Relaxed surfaces of LiTlF4 (I41/a)

Miller indices refer to the conventional cell with roughly a = 5.1 Å, c = 10.6 Å. A slab's termination, or an adsorbate's site, needn't be the most stable one. Unless it was free, the lattice is the bulk crystal's, which may come from another functional.

A (112) slab (32 F, 8 Li and 8 Tl atoms), relaxed in r2SCAN+rVV10:
48
Lattice="6.4237 0 0 0 7.2428 0 0 0 25.724" pbc="T T F"
F 6.039 0.605 7.169
F 6.297 3.419 7.621
F 3.893 5.392 7.573
F 3.328 1.998 7.907
Li 4.463 3.704 8.243
Tl 4.316 0.032 8.409
Tl 1.046 1.838 8.403
Li 1.116 5.354 8.355
F 1.98 7.082 8.377
F 1.82 3.859 9.203
F 6.037 5.923 9.255
F 5.561 1.501 9.588
F 4.283 3.985 10.163
F 1.844 1.58 10.491
F 3.898 6.795 10.534
Tl 2.396 3.62 11.343
F 1.426 5.63 11.25
Li 2.319 0.008 11.389
Li 5.543 1.83 11.412
Tl 5.582 5.421 11.357
F 0.121 3.396 11.541
F 6.047 0.204 12.164
F 3.899 2.168 12.198
F 3.747 4.997 12.542
F 2.104 0.435 13.182
F 1.952 3.264 13.526
F 6.228 5.228 13.56
F 5.73 2.036 14.183
Li 0.309 3.602 14.312
Li 3.533 5.424 14.335
Tl 0.27 0.011 14.367
Tl 3.456 1.812 14.381
F 4.426 7.045 14.474
F 4.007 3.852 15.233
F 1.953 5.88 15.19
F 1.568 1.447 15.561
F 0.29 3.931 16.136
F 4.032 1.573 16.521
F 6.238 6.752 16.469
Tl 4.805 3.594 17.321
Tl 1.536 5.401 17.315
F 3.871 5.593 17.347
Li 4.735 0.078 17.369
Li 1.389 1.728 17.481
F 2.523 3.434 17.817
F 5.978 2.013 18.103
F 1.958 0.04 18.151
F 6.236 4.827 18.555

A (123) slab (48 F, 12 Li and 12 Tl atoms), relaxed in r2SCAN+rVV10:
72
Lattice="6.4237 0 0 -2.0416 11.2684 0 0 0 26.8523" pbc="T T F"
F 0.933 6.044 7.237
F 0.832 3.312 7.733
F 4.5 4.886 7.907
Li -0.636 6.337 8.186
Tl 2.229 4.947 8.441
F 3.054 7.055 8.581
F 5.093 1.167 8.676
Tl 5.472 3.199 9
F 3.153 3.038 9.092
F -0.825 10.79 9.144
F -0.913 7.866 9.308
Li 2.195 1.354 9.361
F 0.155 5.11 9.61
F 2.564 9.563 9.848
Li 3.743 11.118 9.797
F 0.77 2.193 10.209
Tl 0.367 9.451 10.321
F 2.89 5.367 10.525
Tl 3.564 7.636 10.579
F 2.997 0.345 10.721
F 1.273 7.514 10.829
F 5.041 3.364 11.164
Li 0.373 5.924 11.291
F -1.586 9.346 11.413
F 5.507 0.523 11.637
Li 3.417 4.054 11.728
F 5.092 6.51 11.764
Tl 0.312 2.303 12.346
F 2.577 2.495 12.266
F 0.819 4.49 12.389
F 1.012 9.698 12.495
F 3.124 7.88 12.779
Tl 3.551 0.584 12.858
Li 4.564 10.17 13.104
F 1.277 0.422 13.157
F 3.288 5.09 13.262
F 4.904 2.214 13.59
F 0.491 6.882 13.695
Li 1.587 8.402 13.748
Tl 4.641 6.72 13.995
F 3.026 10.692 14.073
F -1.285 8.873 14.357
F 0.949 2.814 14.464
Tl 1.456 5 14.506
F -0.809 4.808 14.587
F 3.1 0.793 15.088
Li 4.775 3.249 15.124
F 2.685 6.78 15.216
F 1.312 9.226 15.439
Li 1.395 1.379 15.561
F 3.151 3.939 15.688
F -1.546 11.058 16.023
F -1.229 6.958 16.131
F 5.301 1.936 16.327
Tl 2.586 10.936 16.273
Tl -0.64 9.121 16.531
F 0.998 5.11 16.643
F 3.586 9.008 17.005
Li 2.407 7.453 17.056
F 1.614 2.193 17.242
Li -0.427 5.949 17.492
F 0.639 10.706 17.545
F 0.552 7.782 17.709
F 5.039 4.265 17.76
Tl 2.72 4.105 17.852
F 3.099 6.136 18.176
F 5.138 0.248 18.271
Tl 5.963 2.357 18.412
Li 2.404 0.966 18.666
F 3.692 2.417 18.945
F 0.936 3.991 19.119
F 0.835 1.259 19.615

A (001) slab (16 F, 4 Li and 4 Tl atoms), relaxed in r2SCAN+rVV10:
24
Lattice="5.1214 0 0 0 5.1214 0 0 0 24.1035" pbc="T T F"
F 3.701 1.437 7.149
F 1.42 3.684 7.149
Li 0 2.561 7.878
Tl 2.561 0 8.121
F 0.841 1.189 8.863
F 4.28 3.932 8.863
F 3.414 1.132 9.913
F 1.707 3.989 9.913
Tl 0 0 10.708
Li 2.561 2.561 10.752
F 1.139 1.692 11.571
F 3.982 3.43 11.571
F 3.982 0.869 12.533
F 1.139 4.252 12.533
Li 2.561 0 13.351
Tl 0 2.561 13.395
F 1.707 1.429 14.19
F 3.414 3.693 14.19
F 4.28 1.371 15.241
F 0.841 3.75 15.241
Tl 2.561 2.561 15.982
Li 0 0 16.225
F 1.42 1.124 16.955
F 3.701 3.998 16.955

A (101) slab (24 F, 6 Li and 6 Tl atoms), relaxed in r2SCAN+rVV10:
36
Lattice="5.1214 0 0 -2.5607 5.8912 0 0 0 27.8719" pbc="T T F"
F -1.006 3.757 7.233
Li 2.838 2.691 8.007
F 0.755 0.232 8.175
F 3.348 0.967 8.424
F 1.139 2.929 8.7
Tl -0.095 4.844 8.773
F -1.317 3.175 9.825
Tl -0.019 1.308 9.867
F 1.578 5.1 10.182
F -0.965 5.819 10.643
Li 2.512 3.747 11.075
F 1.118 2.539 11.407
F 3.975 1.328 11.803
Li 2.569 0.163 12.208
F 3.412 3.833 12.706
F 0.868 4.649 13.089
F 1.165 0.59 13.373
Tl -0.002 2.548 13.352
F 3.957 1.012 14.498
Tl 2.563 4.945 14.52
F 1.692 2.844 14.783
F -0.852 3.66 15.166
Li 2.552 1.439 15.663
F 1.146 0.274 16.069
F 1.443 4.954 16.465
Li 0.049 3.747 16.797
F 3.526 1.674 17.229
F 0.983 2.393 17.69
Tl 0.019 0.294 18.005
F -1.244 4.318 18.046
Tl 2.656 2.65 19.099
F 1.422 4.565 19.172
F 1.774 0.635 19.448
F 4.366 1.371 19.696
Li -0.278 4.803 19.865
F -1.554 3.736 20.639

A (112) slab (48 F, 12 Li and 12 Tl atoms), relaxed in r2SCAN+rVV10 with the first 24 atoms held:
72
Lattice="6.4237 0 0 0 7.2428 0 0 0 31.7061" pbc="T T F"
F 2.158 0.388 13.182
F 1.923 3.233 13.526
F 6.221 5.224 13.545
F 5.783 2.019 14.186
Tl 0.299 0 14.358
Tl 3.511 1.811 14.358
Li 0.299 3.621 14.358
Li 3.511 5.432 14.358
F 4.45 7.035 14.529
F 4.012 3.829 15.17
F 1.887 5.821 15.189
F 1.652 1.422 15.533
F 0.116 4.01 16.173
F 4.179 1.603 16.536
F 6.305 6.854 16.517
F 3.741 5.64 17.178
Li 4.681 0 17.349
Li 1.469 1.811 17.349
Tl 4.681 3.621 17.349
Tl 1.469 5.432 17.349
F 2.409 3.413 17.52
F 1.971 0.208 18.161
F 6.269 2.199 18.18
F 6.034 5.044 18.524
F 6.04 0.606 7.166
F 6.294 3.422 7.624
F 3.895 5.391 7.572
F 3.324 1.998 7.907
Li 4.46 3.704 8.246
Tl 4.314 0.032 8.404
Tl 1.047 1.839 8.403
Li 1.113 5.353 8.359
F 1.98 7.081 8.379
F 1.817 3.859 9.207
F 6.032 5.925 9.256
F 5.561 1.501 9.582
F 4.27 3.986 10.166
F 1.842 1.581 10.496
F 3.898 6.798 10.532
F 1.415 5.634 11.247
Li 2.317 0.006 11.384
Li 5.554 1.828 11.401
Tl 2.383 3.624 11.354
Tl 5.569 5.421 11.356
F 0.114 3.399 11.521
F 6.05 0.208 12.172
F 3.917 2.176 12.19
F 3.732 5.003 12.548
F 4.46 0.429 19.158
F 4.275 3.257 19.516
F 2.142 5.224 19.534
F 1.654 2.033 20.185
Tl 2.622 0.012 20.35
Li 2.638 3.604 20.305
Li 5.875 5.427 20.322
Tl 5.809 1.808 20.352
F 0.353 7.041 20.46
F 6.35 3.851 21.21
F 4.294 5.877 21.174
F 3.922 1.446 21.54
F 2.631 3.931 22.124
F 2.16 6.75 22.45
F 6.375 1.573 22.499
Li 0.655 0.079 23.347
Tl 0.722 3.593 23.303
Tl 3.878 5.4 23.302
F 6.212 5.594 23.327
Li 3.732 1.728 23.46
F 4.868 3.434 23.799
F 4.297 0.041 24.134
F 1.898 2.01 24.082
F 2.152 4.826 24.54
